Relaxed crystal structures

Er4C2O (R-3m), relaxed in r2SCAN+D4:
{"group": "R-3m", "cell": {"a": 3.489, "c": 35.148}, "sites": [["Er", "6c", 0, 0, 0.1158], ["Er", "6c", 0, 0, 0.2934], ["C", "6c", 0, 0, 0.4131], ["O", "3a", 0, 0, 0]]}

LiSb2Te4 (R-3m), relaxed in r2SCAN+D4:
{"group": "R-3m", "cell": {"a": 4.189, "c": 41.46}, "sites": [["Li", "3a", 0, 0, 0], ["Sb", "6c", 0, 0, 0.4204], ["Te", "6c", 0, 0, 0.1294], ["Te", "6c", 0, 0, 0.2926]]}

La4Ir2Te (R-3m), relaxed in r2SCAN+D4:
{"group": "R-3m", "cell": {"a": 4.272, "c": 41.869}, "sites": [["La", "6c", 0, 0, 0.1256], ["La", "6c", 0, 0, 0.2805], ["Ir", "6c", 0, 0, 0.4254], ["Te", "3a", 0, 0, 0]]}

Nd4C2O (R-3m), relaxed in r2SCAN+D4:
{"group": "R-3m", "cell": {"a": 3.691, "c": 37.999}, "sites": [["Nd", "6c", 0, 0, 0.1141], ["Nd", "6c", 0, 0, 0.2949], ["C", "6c", 0, 0, 0.413], ["O", "3a", 0, 0, 0]]}

BiSb2Te4 (R-3m), relaxed in r2SCAN+D4:
{"group": "R-3m", "cell": {"a": 4.509, "c": 39.422}, "sites": [["Bi", "3a", 0, 0, 0], ["Sb", "6c", 0, 0, 0.428], ["Te", "6c", 0, 0, 0.1332], ["Te", "6c", 0, 0, 0.2878]]}

Th4C3 (R-3m), no spin, relaxed in r2SCAN+D4:
{"group": "R-3m", "cell": {"a": 3.715, "c": 36.183}, "sites": [["Th", "6c", 0, 0, 0.1267], ["Th", "6c", 0, 0, 0.2909], ["C", "3a", 0, 0, 0], ["C", "6c", 0, 0, 0.4221]]}

LiPt2Bi4 (R-3m), relaxed in r2SCAN+D4:
{"group": "R-3m", "cell": {"a": 4.445, "c": 30.273}, "sites": [["Li", "3a", 0, 0, 0], ["Pt", "6c", 0, 0, 0.0892], ["Bi", "6c", 0, 0, 0.2059], ["Bi", "6c", 0, 0, 0.3835]]}
